Relaxed point defects in LiInSiTeSe3 (P1)

Each is one defect in a periodic cell, named by the atoms that it adds and removes. Nearby atoms may have rearranged, and its site needn't be the most stable one. Unless it was free, the lattice is the bulk crystal's, which may come from another functional.

One interstitial Te atom (In7Li7Se21Si7Te8, charge -1, atomic moments summing to 0.6 μB), loosely relaxed in r2SCAN+rVV10:
50
Lattice="-3.4399 -9.1405 5.1048 -9.4989 3.0499 5.1402 -5.9051 -0.08 -10.2527" pbc="T T T"
Se -7.289 -1.454 -8.662
Se -7.437 -4.327 -6.459
Se -10.696 -1.535 -6.31
Li -9.218 -3.156 -5.015
In -5.962 0.165 -4.964
In -12.196 0.114 -4.912
Te -7.894 -7.483 -3.532
Se -10.784 -4.499 -3.458
Te -13.951 -1.499 -3.468
Te -7.695 -1.404 -3.462
Se -10.573 1.609 -3.504
Te -5.108 -3.841 -2.945
Si -2.967 0.286 -2.353
Si -9.462 -5.967 -2.31
Si -15.485 0.149 -2.338
Si -9.243 0.189 -2.317
Se -10.918 -7.372 -1.259
Se -14.429 -4.77 -1.16
Se -8.027 -4.597 -1.23
Se -14.029 1.496 -1.219
Se -7.797 1.548 -1.206
Se -10.587 -1.185 -1.126
Se -4.326 -1.033 -1.104
Li -18.813 -6.15 -0.023
Li -6.38 -6.075 0.001
Li -6.3 -0.004 0.06
In -2.965 -2.866 0.179
Li -12.659 -0.22 0.176
Li -12.471 -5.867 0.25
In -15.494 -2.778 0.337
In -9.313 -2.988 0.39
Se -12.536 -3.094 0.646
Se -7.825 -7.472 1.614
Te -4.759 -4.43 1.611
Se -7.612 -1.427 1.645
Te -11.058 1.677 1.564
Te -10.48 -4.842 2.062
Si -6.232 -2.799 2.812
Si -12.925 -2.546 2.801
Se -4.926 -7.502 3.828
Se -14.103 -4.252 3.775
Se -11.162 -1.533 3.84
Se -7.813 1.664 3.788
Se -7.656 -4.197 3.918
Li -9.653 -3.13 5.133
In -12.717 -5.905 5.225
In -6.386 -5.954 5.351
Te -8.22 -7.502 6.721
Se -11.147 -4.491 6.712
Si -9.86 -5.984 7.861

One interstitial Si atom (In7Li7Se21Si8Te7, charge +4), relaxed in r2SCAN+rVV10:
50
Lattice="-3.4399 -9.1405 5.1048 -9.4989 3.0499 5.1402 -5.9051 -0.08 -10.2527" pbc="T T T"
Se -7.293 -1.544 -8.573
In -8.656 0.058 -6.882
Se -7.347 -4.483 -6.263
Se -10.805 -1.546 -6.061
Se -4.58 -1.511 -5.913
Li -9.625 -3.795 -5.636
In -12.203 0.312 -4.659
Te -7.835 -1.236 -3.981
Si -5.404 -0.642 -3.946
Se -10.714 -4.508 -3.489
Se -10.493 1.769 -3.396
Te -7.751 -7.622 -3.317
Te -13.835 -1.343 -3.176
Si -2.821 0.218 -2.454
Si -9.328 -5.905 -2.353
Si -9.144 0.294 -2.319
Si -15.498 -5.991 -2.198
Si -15.491 0.099 -2.012
Se -4.464 -1.272 -1.665
Se -7.819 -4.501 -1.376
Se -10.495 -1.256 -1.391
Se -7.559 1.543 -1.315
Se -14 -4.629 -1.203
Se -10.459 -7.262 -0.84
Li -6.574 -6.532 -0.548
Li -18.729 -6.075 0.032
Li -6.193 -0.123 -0.036
In -3.08 -3.085 0.146
Li -12.288 -0.192 0.05
Li -12.41 -5.979 0.185
In -9.144 -2.865 0.169
In -15.409 -3.082 0.377
Se -7.842 -7.728 1.439
Se -7.649 -1.285 1.646
Te -10.802 -4.425 1.724
Te -4.905 -4.442 1.672
Se -13.803 -1.496 1.657
Te -10.779 1.608 1.66
Si -12.391 -2.854 2.82
Si -6.344 -2.722 2.788
Se -4.972 -7.552 3.873
Se -7.742 -4.119 3.927
Se -10.954 -1.404 3.886
Se -7.635 1.794 3.895
Se -13.765 -4.244 3.961
In -12.424 -5.993 5.317
In -6.38 -5.859 5.304
Li -9.471 -2.879 5.371
Te -8.077 -7.566 6.717
Se -10.828 -4.546 6.758

One interstitial Si atom (In7Li7Se21Si8Te7, charge +3, atomic moments summing to 0.6 μB), relaxed in r2SCAN+rVV10:
50
Lattice="-3.4399 -9.1405 5.1048 -9.4989 3.0499 5.1402 -5.9051 -0.08 -10.2527" pbc="T T T"
Se -7.25 -1.529 -8.59
In -8.57 0.099 -6.86
Se -7.294 -4.426 -6.302
Se -10.834 -1.581 -6.165
Se -4.555 -1.432 -6.165
Li -9.545 -3.71 -5.641
In -12.181 0.244 -4.732
Te -7.908 -1.177 -4.161
Si -5.347 -0.887 -4.036
Se -10.684 -4.475 -3.546
Se -10.539 1.767 -3.445
Te -7.734 -7.555 -3.345
Te -13.851 -1.404 -3.304
Si -9.282 -5.827 -2.373
Si -9.173 0.287 -2.391
Si -2.855 0.09 -2.293
Si -15.489 -5.967 -2.212
Si -15.413 0.108 -2.114
Se -7.787 -4.424 -1.371
Se -10.531 -1.246 -1.432
Se -7.621 1.519 -1.314
Se -14.006 -4.588 -1.213
Se -4.353 -1.253 -1.168
Se -10.409 -7.153 -0.864
Li -6.523 -6.344 -0.231
Li -18.701 -6.072 0.049
Li -12.324 -0.09 -0.016
Li -6.227 -0.07 0.089
Li -12.432 -5.968 0.16
In -9.214 -2.861 0.153
In -3.065 -3.033 0.256
In -15.391 -3.014 0.362
Se -7.856 -7.93 1.511
Te -10.88 -4.41 1.718
Se -13.788 -1.438 1.651
Se -7.702 -1.342 1.671
Te -10.805 1.529 1.717
Te -4.843 -4.49 1.751
Si -6.386 -2.804 2.774
Si -12.442 -2.833 2.858
Se -4.914 -7.585 3.841
Se -13.86 -4.249 3.939
Se -7.777 -4.23 3.892
Se -7.612 1.816 3.893
Se -11.004 -1.45 3.981
In -12.531 -6.015 5.321
In -6.315 -5.891 5.262
Li -9.5 -2.991 5.311
Se -10.872 -4.567 6.738
Te -8.035 -7.54 6.758

One interstitial In atom (In8Li7Se21Si7Te7, charge +3), loosely relaxed in r2SCAN+rVV10:
50
Lattice="-3.4399 -9.1405 5.1048 -9.4989 3.0499 5.1402 -5.9051 -0.08 -10.2527" pbc="T T T"
Li -5.922 -0.142 -10.127
Se -7.398 -1.558 -8.607
Se -7.457 -4.393 -6.416
Se -10.944 -1.736 -6.347
In -5.932 -0.107 -5.188
Li -9.291 -3.205 -5.109
In -12.286 0.062 -4.949
Se -10.531 1.636 -3.741
Te -7.67 -1.484 -3.583
Se -10.766 -4.522 -3.451
Te -7.825 -7.576 -3.435
Te -13.904 -1.584 -3.441
Si -9.182 0.231 -2.599
Si -9.267 -5.86 -2.366
Si -15.521 0.018 -2.394
Si -2.925 0.126 -2.243
Se -13.968 1.424 -1.458
Se -7.764 -4.436 -1.416
Se -10.582 -1.052 -1.374
Se -14.206 -4.653 -1.263
Se -4.448 -1.256 -1.298
Se -7.725 1.561 -1.244
Li -12.973 -6.852 -0.864
Se -10.493 -7.035 -0.807
Li -6.268 -6.086 -0.223
In -9.199 -2.785 -0.045
Li -12.528 -0.05 -0.006
Li -6.234 -0.136 0.134
In -15.581 -2.982 0.196
In -3.108 -2.929 0.225
Te -11.316 -4.275 1.115
Se -7.643 -7.711 1.357
Te -4.871 -4.571 1.611
Se -13.962 -1.446 1.578
Te -10.972 1.61 1.606
Se -7.813 -1.459 1.679
In -9.496 -6.06 2.35
Si -6.43 -2.95 2.69
Si -12.604 -2.792 2.791
Se -13.997 -4.361 3.67
Se -7.782 1.788 3.839
Se -4.947 -7.597 3.9
Se -7.89 -4.424 3.903
Se -11.133 -1.49 3.887
Li -9.635 -3.016 5.234
In -12.696 -5.862 5.325
In -6.367 -6.056 5.436
Se -11.084 -4.451 6.736
Te -8.194 -7.571 6.857
Si -9.793 -5.9 7.924

One interstitial In atom (In8Li7Se21Si7Te7, charge +1), relaxed in r2SCAN+rVV10:
50
Lattice="-3.4399 -9.1405 5.1048 -9.4989 3.0499 5.1402 -5.9051 -0.08 -10.2527" pbc="T T T"
Se -7.226 -1.486 -8.662
Se -7.416 -4.304 -6.463
Se -10.793 -1.55 -6.431
Li -9.344 -3.225 -5.189
In -12.211 0.106 -4.979
In -5.882 0.128 -4.991
Te -7.781 -1.452 -3.672
Te -7.844 -7.601 -3.514
Se -10.769 -4.548 -3.53
Te -13.898 -1.507 -3.5
Se -10.609 1.576 -3.537
Si -9.549 -6.109 -2.427
Si -15.41 0.122 -2.355
Si -9.259 0.149 -2.392
Si -2.831 0.327 -2.399
In -5.997 -3.117 -1.627
Se -10.926 -7.584 -1.376
Se -10.69 -1.294 -1.359
Se -14.152 -4.615 -1.272
Se -7.776 1.503 -1.333
Se -13.967 1.485 -1.236
Se -8.214 -4.89 -1.049
Se -4.159 -0.927 -1.047
Li -12.588 -6.183 -0.005
Li -12.385 0.004 0.011
Li -6.297 -6.148 0.082
In -15.645 -3.004 0.104
Li -6.259 0.077 0.055
In -9.398 -2.898 0.211
In -2.925 -2.885 0.228
Se -13.882 -1.541 1.413
Se -7.673 -1.439 1.503
Se -7.774 -7.512 1.589
Te -4.733 -4.443 1.645
Te -10.898 1.653 1.647
Te -11.074 -4.522 1.663
Si -6.334 -2.833 2.724
Si -12.614 -2.909 2.764
Se -4.83 -7.404 3.746
Se -7.792 -4.249 3.745
Se -14.073 -4.291 3.823
Se -11.16 -1.492 3.799
Se -7.67 1.817 3.773
Li -9.572 -3.015 5.11
In -12.601 -5.948 5.234
In -6.418 -5.913 5.203
Te -8.13 -7.477 6.702
Se -11.009 -4.459 6.653
Si -9.676 -5.884 7.841
Li -12.921 -6.074 10.17

One interstitial In atom (In8Li7Se21Si7Te7, charge +2, atomic moments summing to 0.6 μB), relaxed in r2SCAN+rVV10:
50
Lattice="-3.4399 -9.1405 5.1048 -9.4989 3.0499 5.1402 -5.9051 -0.08 -10.2527" pbc="T T T"
Se -7.221 -1.448 -8.626
Se -7.419 -4.294 -6.501
Se -10.762 -1.579 -6.51
Li -9.317 -3.204 -5.205
In -12.183 0.07 -5.023
In -5.886 0.109 -5.023
Te -7.764 -1.472 -3.648
Se -10.575 1.534 -3.578
Te -7.801 -7.573 -3.496
Se -10.721 -4.51 -3.543
Te -13.894 -1.507 -3.531
Si -9.469 -6.038 -2.439
Si -15.388 0.127 -2.372
Si -9.269 0.145 -2.354
Si -2.91 0.278 -2.384
In -5.995 -3.114 -1.754
Se -10.855 -7.482 -1.356
Se -10.714 -1.31 -1.363
Se -14.125 -4.57 -1.283
Se -7.792 1.5 -1.296
Se -13.944 1.481 -1.242
Se -8.129 -4.805 -1.014
Se -4.214 -1.029 -0.991
Li -6.401 -6.357 0.047
Li -12.603 -6.166 -0.023
Li -12.398 -0.014 0.039
In -15.648 -2.987 0.075
Li -6.252 0.128 0.124
In -2.81 -2.91 0.256
In -9.42 -2.846 0.266
Te -4.915 -4.365 1.311
Se -13.927 -1.519 1.517
Se -7.734 -1.359 1.552
Se -7.877 -7.551 1.66
Te -11.097 -4.515 1.653
Te -10.935 1.622 1.692
Si -6.37 -2.803 2.674
Si -12.615 -2.937 2.827
Se -4.89 -7.451 3.732
Se -7.772 -4.261 3.707
Se -14.063 -4.354 3.839
Se -11.119 -1.535 3.816
Se -7.643 1.836 3.79
Li -9.551 -3.079 5.117
In -6.385 -5.884 5.202
In -12.609 -5.977 5.306
Te -8.076 -7.44 6.736
Se -11.021 -4.456 6.686
Si -9.657 -5.863 7.856
Li -12.902 -6.049 10.171

Se in place of one Li atom (In7Li6Se22Si7Te7, charge +1), loosely relaxed in r2SCAN+rVV10:
49
Lattice="-3.4399 -9.1405 5.1048 -9.4989 3.0499 5.1402 -5.9051 -0.08 -10.2527" pbc="T T T"
Se -7.817 -1.537 -8.384
Se -7.444 -4.316 -6.411
Se -10.82 -1.65 -6.358
Li -9.204 -3.091 -5.055
In -12.175 0.136 -4.997
In -5.918 0.187 -4.939
Te -7.77 -7.471 -3.613
Te -14.08 -1.335 -3.608
Se -10.569 1.601 -3.58
Se -10.63 -4.466 -3.485
Te -7.636 -1.428 -3.519
Si -9.229 -5.902 -2.375
Si -2.994 -0.015 -2.44
Si -9.219 0.17 -2.416
Si -15.567 0.192 -2.309
Se -10.652 -1.27 -1.382
Se -14.087 1.618 -1.379
Se -10.696 -7.283 -1.294
Se -14.124 -4.534 -1.335
Se -7.798 -4.522 -1.281
Se -4.444 -1.333 -1.299
Se -7.774 1.53 -1.297
Li -12.521 -0.019 -0.21
Li -6.353 -6.193 -0.068
Li -12.577 -6.081 -0.033
Se -0.526 -0.654 -0.046
Li -6.24 -0.024 0.016
In -3.177 -3.092 0.149
In -9.266 -2.892 0.129
In -15.473 -2.872 0.203
Te -10.95 1.551 1.439
Se -13.828 -1.368 1.519
Se -7.693 -7.561 1.65
Te -10.989 -4.469 1.596
Se -7.657 -1.478 1.612
Te -4.853 -4.642 1.69
Si -12.529 -2.832 2.69
Si -6.353 -2.938 2.778
Se -7.624 1.765 3.632
Se -13.992 -4.243 3.729
Se -11.091 -1.483 3.849
Se -7.758 -4.373 3.874
Se -4.927 -7.882 3.989
Li -9.61 -3.102 5.116
In -12.63 -5.913 5.196
In -6.347 -5.875 5.465
Se -11.068 -4.439 6.686
Te -8.118 -7.503 6.754
Si -9.661 -5.822 7.823

Se in place of one Li atom (In7Li6Se22Si7Te7, charge +3), relaxed in r2SCAN+rVV10:
49
Lattice="-3.4399 -9.1405 5.1048 -9.4989 3.0499 5.1402 -5.9051 -0.08 -10.2527" pbc="T T T"
Se -7.329 -1.474 -8.749
Se -7.434 -4.168 -6.579
Se -10.74 -1.611 -6.445
Li -9.212 -3.08 -5.028
In -5.951 0.073 -4.918
In -11.997 -0.007 -4.843
Te -7.881 -7.64 -3.735
Te -13.932 -1.485 -3.577
Se -10.731 -4.494 -3.484
Se -10.552 1.593 -3.468
Te -7.647 -1.472 -3.398
Si -9.484 -6.039 -2.406
Si -15.305 0.179 -2.377
Si -3.06 0.223 -2.36
Si -9.207 0.164 -2.297
Se -10.828 -7.537 -1.383
Se -7.897 -4.772 -1.409
Se -14.099 -4.598 -1.312
Se -10.661 -1.26 -1.266
Se -4.45 -1.174 -1.258
Se -13.923 1.566 -1.258
Se -7.769 1.549 -1.203
In -15.53 -2.844 -0.064
Li -12.581 -6.229 -0.031
Li -6.285 -6.137 -0.01
In -3.118 -3.008 0.004
In -9.295 -3.027 0.086
Li -12.472 -0.115 0.137
Li -6.303 -0.031 0.057
Se -7.781 -7.508 1.546
Se -7.707 -1.52 1.52
Te -11.055 -4.574 1.572
Te -4.773 -4.497 1.623
Se -14.058 -1.517 1.616
Te -10.803 1.682 1.929
Si -12.649 -2.988 2.678
Si -6.345 -2.87 2.734
Se -11.182 -1.579 3.73
Se -5.106 -7.359 3.835
Se -14.087 -4.394 3.779
Se -7.834 -4.27 3.763
Se -7.506 1.68 3.783
Se -9.645 2.983 4.843
Li -9.659 -3.057 5.111
In -12.618 -5.923 5.292
In -6.576 -5.744 5.443
Te -8.17 -7.534 6.765
Se -11.078 -4.419 6.784
Si -9.656 -5.84 7.839

Se in place of one Li atom (In7Li6Se22Si7Te7, charge -1), loosely relaxed in r2SCAN+rVV10:
49
Lattice="-3.4399 -9.1405 5.1048 -9.4989 3.0499 5.1402 -5.9051 -0.08 -10.2527" pbc="T T T"
Se -7.275 -1.537 -8.53
Se -11.016 -1.404 -6.252
Se -7.564 -4.33 -6.193
Li -9.362 -2.938 -5.049
In -5.958 0.175 -4.91
In -12.611 0.112 -4.699
Te -8.028 -7.636 -3.601
Se -10.717 -4.461 -3.521
Te -7.736 -1.383 -3.452
Se -10.755 1.573 -3.487
Te -13.984 -1.67 -3.085
Si -9.387 -5.956 -2.395
Si -2.925 0.23 -2.361
Si -9.334 0.202 -2.346
Si -15.577 0.035 -2.145
Se -7.904 -4.619 -1.295
Se -10.708 -1.251 -1.254
Se -4.366 -1.204 -1.298
Se -7.847 1.591 -1.32
Se -10.822 -7.326 -1.243
Se -14.241 -4.701 -1.123
Se -14.1 1.458 -1.129
Li -6.172 0.119 -0.054
Li -12.66 -6.222 0.104
Li -6.318 -6.041 0.101
In -9.316 -2.964 0.125
Li -12.524 -0.073 0.074
In -2.962 -2.818 0.194
In -15.666 -3.015 0.319
Se -7.654 -1.434 1.391
Te -10.959 1.679 1.539
Se -7.769 -7.498 1.618
Te -11.105 -4.456 1.619
Se -13.997 -1.465 1.612
Te -4.734 -4.352 1.677
Si -6.348 -2.733 2.727
Si -12.616 -2.833 2.794
Se -7.324 1.51 2.795
Se -7.772 -4.189 3.73
Se -4.827 -7.675 3.839
Se -11.129 -1.421 3.794
Se -14.041 -4.228 3.886
Se -8.746 1.573 4.724
In -6.17 -5.81 5.016
Li -9.468 -2.844 5.101
In -12.582 -5.871 5.326
Te -7.915 -7.309 6.493
Se -10.945 -4.259 6.57
Si -9.554 -5.743 7.588

Se in place of one Li atom (In7Li6Se22Si7Te7, charge -3), loosely relaxed in r2SCAN+rVV10:
49
Lattice="-3.4399 -9.1405 5.1048 -9.4989 3.0499 5.1402 -5.9051 -0.08 -10.2527" pbc="T T T"
Se -7.989 -1.212 -7.498
Se -7.409 -4.409 -6.619
Se -11.074 -1.492 -6.337
Li -9.016 -2.774 -5.53
In -5.849 0.233 -5.162
In -12.368 0.146 -4.773
Te -7.969 -7.55 -3.826
Se -10.561 -4.367 -3.761
Te -7.484 -1.393 -3.573
Se -10.395 1.514 -3.642
Te -13.57 -1.543 -2.996
Si -9.22 -5.799 -2.585
Si -15.673 0.308 -2.541
Si -9.048 0.165 -2.412
Si -2.968 0.234 -2.391
Se -10.636 -7.097 -1.369
Se -14.02 -4.605 -1.412
Se -7.755 -4.504 -1.396
Se -14.046 1.54 -1.42
Se -10.48 -1.223 -1.328
Se -4.413 -1.179 -1.297
Se -7.682 1.545 -1.229
Li -12.615 -0.209 -0.277
Li -12.571 -6.148 -0.112
Li -6.184 -6.104 -0.113
In -15.577 -3.019 -0.035
In -9.259 -2.99 0.129
Li -6.235 -0.039 0.123
In -2.959 -2.322 0.563
Se -13.982 -1.597 1.433
Se -7.684 -7.467 1.474
Te -11.077 -4.564 1.498
Te -4.876 -4.24 1.532
Se -7.853 -1.409 1.63
Te -11.026 1.571 1.568
Si -12.75 -3.078 2.679
Si -6.509 -2.84 2.81
Se -14.2 -4.602 3.623
Se -4.933 -7.679 3.894
Se -7.922 -4.225 3.928
Se -7.593 2.063 3.979
Se -11.657 -1.801 4.072
In -6.317 -5.879 5.198
In -12.662 -5.964 5.275
Li -9.53 -2.468 5.326
Se -9.902 0.367 5.419
Se -10.882 -4.529 6.55
Te -7.998 -7.537 6.729
Si -9.577 -5.93 7.813

Se in place of one Li atom (In7Li6Se22Si7Te7, charge +2, atomic moments summing to 0.6 μB), relaxed in r2SCAN+rVV10:
49
Lattice="-3.4399 -9.1405 5.1048 -9.4989 3.0499 5.1402 -5.9051 -0.08 -10.2527" pbc="T T T"
Se -7.68 -1.494 -8.454
Se -7.465 -4.286 -6.483
Se -10.809 -1.613 -6.394
Li -9.199 -3.056 -5.08
In -12.138 0.106 -4.947
In -5.928 0.122 -4.92
Se -10.586 -4.538 -3.552
Te -14.048 -1.383 -3.618
Te -7.642 -7.567 -3.512
Te -7.645 -1.455 -3.473
Se -10.562 1.595 -3.547
Si -9.282 -5.971 -2.361
Si -3.016 0.021 -2.432
Si -9.222 0.157 -2.38
Si -15.493 0.179 -2.34
Se -14.101 -4.543 -1.372
Se -10.667 -1.296 -1.377
Se -10.722 -7.389 -1.333
Se -7.813 -4.612 -1.304
Se -4.447 -1.292 -1.277
Se -7.779 1.533 -1.28
Se -14.033 1.572 -1.331
Li -12.584 -6.132 -0.055
Li -12.482 -0.058 -0.102
Li -6.307 -6.15 0.023
Se -0.389 -0.317 -0.029
Li -6.26 -0.018 0.025
In -3.144 -3.057 0.121
In -15.477 -2.853 0.062
In -9.29 -2.94 0.113
Se -13.92 -1.402 1.536
Se -7.722 -7.563 1.624
Te -11.038 -4.497 1.585
Se -7.682 -1.493 1.571
Te -10.906 1.55 1.58
Te -4.809 -4.575 1.705
Si -12.592 -2.867 2.68
Si -6.362 -2.904 2.77
Se -14.053 -4.274 3.749
Se -7.605 1.791 3.717
Se -7.797 -4.338 3.83
Se -11.132 -1.512 3.807
Se -5.005 -7.683 3.908
Li -9.641 -3.096 5.095
In -12.656 -5.937 5.212
In -6.445 -5.835 5.446
Se -11.086 -4.441 6.686
Te -8.137 -7.52 6.772
Si -9.666 -5.819 7.811

Se in place of one Li atom (In7Li6Se22Si7Te7, charge -2, atomic moments summing to 0.6 μB), loosely relaxed in r2SCAN+rVV10:
49
Lattice="-3.4399 -9.1405 5.1048 -9.4989 3.0499 5.1402 -5.9051 -0.08 -10.2527" pbc="T T T"
Se -8.069 -1.086 -7.746
Si -6.369 -2.533 -7.501
Se -7.391 -4.35 -6.544
Se -11.05 -1.496 -6.491
Li -9.117 -2.805 -5.534
In -5.872 0.23 -5.064
In -12.266 0.157 -4.881
Te -7.98 -7.555 -3.808
Se -10.615 -4.383 -3.72
Te -7.602 -1.393 -3.592
Se -10.456 1.594 -3.615
Te -13.421 -1.715 -3.232
Si -9.255 -5.821 -2.565
Si -9.127 0.203 -2.416
Si -2.943 0.197 -2.359
Se -14.051 -4.547 -1.373
Se -7.8 -4.506 -1.396
Se -14.079 1.52 -1.353
Se -10.651 -7.135 -1.329
Se -10.589 -1.187 -1.342
Se -4.363 -1.244 -1.285
Se -7.707 1.534 -1.24
Li -12.59 -6.125 -0.116
Li -6.272 -6.104 -0.076
Li -12.558 -0.081 -0.087
In -15.573 -2.985 0.066
In -9.316 -2.967 0.077
Li -6.195 -0.058 0.082
In -2.874 -2.621 0.419
Se -7.696 -7.506 1.534
Te -11.105 -4.522 1.501
Te -4.854 -4.344 1.545
Se -13.997 -1.512 1.498
Se -7.842 -1.423 1.544
Te -10.949 1.588 1.595
Si -12.718 -2.987 2.679
Si -6.508 -2.865 2.714
Se -14.139 -4.477 3.692
Se -7.909 -4.297 3.791
Se -4.929 -7.702 3.928
Se -11.443 -1.692 3.947
Se -7.6 2.079 3.982
In -6.317 -5.876 5.169
In -12.628 -5.939 5.276
Li -9.47 -2.76 5.251
Se -9.604 0.127 5.711
Se -10.94 -4.453 6.606
Te -8.055 -7.46 6.701
Si -9.612 -5.866 7.827

Se in place of one Li atom (In7Li6Se22Si7Te7, charge -4, atomic moments summing to 0.6 μB), loosely relaxed in r2SCAN+rVV10:
49
Lattice="-3.4399 -9.1405 5.1048 -9.4989 3.0499 5.1402 -5.9051 -0.08 -10.2527" pbc="T T T"
Se -7.735 -1.158 -7.391
Se -7.369 -4.392 -6.606
Se -11.05 -1.458 -6.397
Li -8.965 -2.705 -5.544
In -6.058 0.038 -5.4
In -12.455 0.069 -4.76
Te -8.056 -7.557 -3.82
Se -10.548 -4.324 -3.85
Se -10.441 1.468 -3.636
Te -7.524 -1.447 -3.452
Te -13.501 -1.71 -2.937
Si -9.279 -5.762 -2.601
Si -15.494 0.239 -2.517
Si -3.074 0.225 -2.467
Si -9.075 0.16 -2.385
Se -14.016 -4.64 -1.357
Se -7.774 -4.51 -1.408
Se -13.855 1.472 -1.427
Se -10.692 -6.936 -1.307
Se -4.428 -1.217 -1.34
Se -10.499 -1.189 -1.24
Se -7.701 1.575 -1.244
Li -6.317 -6.144 -0.051
Li -12.589 -0.236 -0.138
Li -12.616 -6.127 0.008
In -15.621 -3.067 -0.021
Li -6.207 -0.039 0.03
In -9.255 -2.996 0.133
In -2.885 -2.382 0.578
Se -7.832 -7.596 1.334
Te -11.107 -4.507 1.548
Se -14.06 -1.602 1.469
Te -4.953 -4.327 1.551
Se -7.815 -1.395 1.574
Te -11.002 1.583 1.602
Si -12.757 -3.003 2.731
Si -6.494 -2.832 2.778
Se -14.179 -4.53 3.7
Se -5.026 -7.667 3.802
Se -7.956 -4.133 3.937
Se -7.543 2.059 3.927
Se -11.587 -1.676 4.024
In -6.329 -5.826 5.118
In -12.657 -5.964 5.305
Li -9.509 -2.378 5.372
Se -9.696 0.376 5.439
Se -10.853 -4.502 6.525
Te -7.98 -7.507 6.648
Si -9.548 -5.921 7.773

Se in place of one In atom (In6Li7Se22Si7Te7, charge +1), relaxed in r2SCAN+rVV10:
49
Lattice="-3.4399 -9.1405 5.1048 -9.4989 3.0499 5.1402 -5.9051 -0.08 -10.2527" pbc="T T T"
Se -7.354 -1.49 -8.679
Se -7.476 -4.295 -6.494
Se -10.792 -1.546 -6.41
Li -9.261 -3.046 -5.1
In -5.907 0.119 -4.953
In -12.198 0.086 -4.944
Te -7.677 -7.464 -3.594
Se -10.657 -4.495 -3.562
Te -13.957 -1.509 -3.5
Te -7.674 -1.446 -3.523
Se -10.575 1.573 -3.547
Si -9.271 -5.863 -2.396
Si -9.233 0.149 -2.371
Si -15.467 0.156 -2.409
Si -3.012 0.175 -2.364
Se -10.648 -7.409 -1.455
Se -10.674 -1.272 -1.318
Se -4.452 -1.238 -1.294
Se -14.013 1.535 -1.32
Se -7.792 1.52 -1.262
Se -14.243 -4.724 -1.229
Se -7.834 -4.55 -1.248
Li -12.513 -6.257 -0.043
Li -12.499 -0.049 0.003
Li -6.297 -6.107 0.076
In -3.052 -2.898 0.139
Se -15.503 -2.841 0.105
Li -6.23 0.002 0.063
In -9.298 -2.901 0.178
Se -7.79 -7.522 1.59
Te -11.07 -4.498 1.585
Se -7.679 -1.44 1.593
Te -10.981 1.595 1.642
Te -4.731 -4.471 1.674
Se -13.97 -1.42 1.701
Si -12.601 -2.918 2.781
Si -6.324 -2.855 2.755
Se -14.055 -4.312 3.828
Se -7.766 -4.276 3.809
Se -11.145 -1.519 3.831
Se -7.754 1.739 3.807
Se -5.001 -7.606 3.856
Li -9.599 -3.091 5.129
Li -9.488 3.039 5.131
In -12.68 -5.99 5.269
In -6.381 -5.908 5.282
Se -11.088 -4.491 6.695
Te -8.088 -7.465 6.828
Si -9.804 -5.95 7.859

Te in place of one Li atom (In7Li6Se21Si7Te8, charge +1), loosely relaxed in r2SCAN+rVV10:
49
Lattice="-3.4399 -9.1405 5.1048 -9.4989 3.0499 5.1402 -5.9051 -0.08 -10.2527" pbc="T T T"
Se -7.882 -1.416 -8.216
Si -6.246 -2.761 -7.265
Se -7.489 -4.408 -6.389
Se -10.807 -1.73 -6.315
In -12.018 0.178 -5.087
Li -9.202 -3.169 -4.981
In -5.886 0.213 -4.825
Te -14.478 -0.819 -4.054
Te -7.841 -7.539 -3.585
Se -10.678 -4.525 -3.464
Te -7.66 -1.422 -3.486
Se -10.584 1.632 -3.546
Si -2.91 0.08 -2.374
Si -9.242 0.164 -2.386
Si -9.264 -5.929 -2.344
Se -14.128 -4.498 -1.365
Se -10.709 -1.273 -1.386
Se -7.824 -4.54 -1.272
Se -4.402 -1.27 -1.304
Se -7.791 1.527 -1.284
Se -10.694 -7.309 -1.215
Se -14.111 1.541 -1.223
Li -12.582 -6.058 -0.057
Li -12.513 -0.069 -0.073
Li -6.33 -6.153 -0.014
Li -6.222 -0.02 0.033
In -9.304 -2.911 0.124
In -15.536 -2.952 0.231
In -3.133 -2.959 0.197
Te -10.959 1.584 1.44
Se -13.945 -1.396 1.536
Te -11.042 -4.457 1.62
Se -7.652 -1.51 1.592
Se -7.666 -7.515 1.696
Te -4.793 -4.602 1.668
Si -12.645 -2.853 2.697
Si -6.355 -2.973 2.76
Se -7.468 1.617 3.336
Se -14.082 -4.303 3.717
Se -11.211 -1.507 3.829
Se -4.792 -7.845 3.939
Se -7.728 -4.401 3.863
Li -9.664 -3.169 4.94
Te -9.654 1.895 5.1
In -12.652 -5.9 5.19
In -6.19 -5.989 5.282
Se -11.055 -4.394 6.629
Te -8.048 -7.47 6.67
Si -9.595 -5.77 7.692

Te in place of one Li atom (In7Li6Se21Si7Te8, charge +3), loosely relaxed in r2SCAN+rVV10:
49
Lattice="-3.4399 -9.1405 5.1048 -9.4989 3.0499 5.1402 -5.9051 -0.08 -10.2527" pbc="T T T"
Se -7.209 -1.445 -8.925
Se -7.397 -4.14 -6.612
Se -10.675 -1.616 -6.425
Li -9.17 -3.108 -5.049
In -6.003 0.114 -5.006
In -11.875 -0.147 -4.682
Te -7.82 -7.513 -3.742
Se -10.719 -4.418 -3.49
Te -13.855 -1.553 -3.413
Te -7.652 -1.434 -3.438
Se -10.524 1.611 -3.416
Si -9.457 -5.964 -2.426
Si -15.281 0.216 -2.43
Si -3.187 0.286 -2.392
Si -9.147 0.203 -2.265
Se -10.84 -7.475 -1.465
Se -7.879 -4.701 -1.402
Se -4.526 -1.185 -1.319
Se -13.929 1.641 -1.321
Se -14.109 -4.693 -1.25
Se -10.586 -1.21 -1.209
Se -7.705 1.592 -1.176
In -15.484 -2.81 -0.063
Li -12.512 -6.227 0.024
Li -6.29 -6.102 -0.009
In -3.14 -2.946 0.002
Li -12.547 -0.125 -0.004
In -9.247 -3.007 0.133
Li -6.286 -0.035 0.073
Se -7.877 -7.461 1.472
Te -11.008 -4.557 1.603
Te -4.796 -4.441 1.625
Se -13.986 -1.493 1.608
Se -7.698 -1.463 1.555
Te -10.93 1.695 1.895
Si -12.594 -2.963 2.703
Si -6.349 -2.819 2.777
Se -5.295 -7.263 3.758
Se -14.048 -4.353 3.81
Se -7.879 -4.144 3.845
Se -11.16 -1.573 3.821
Se -7.39 1.403 3.84
In -12.666 -5.97 5.296
Li -9.753 -3.025 5.37
In -6.595 -5.652 5.461
Te -8.106 -7.548 6.709
Se -11.239 -4.635 7.116
Si -9.608 -6.036 7.954
Te -12.904 -6.063 9.592
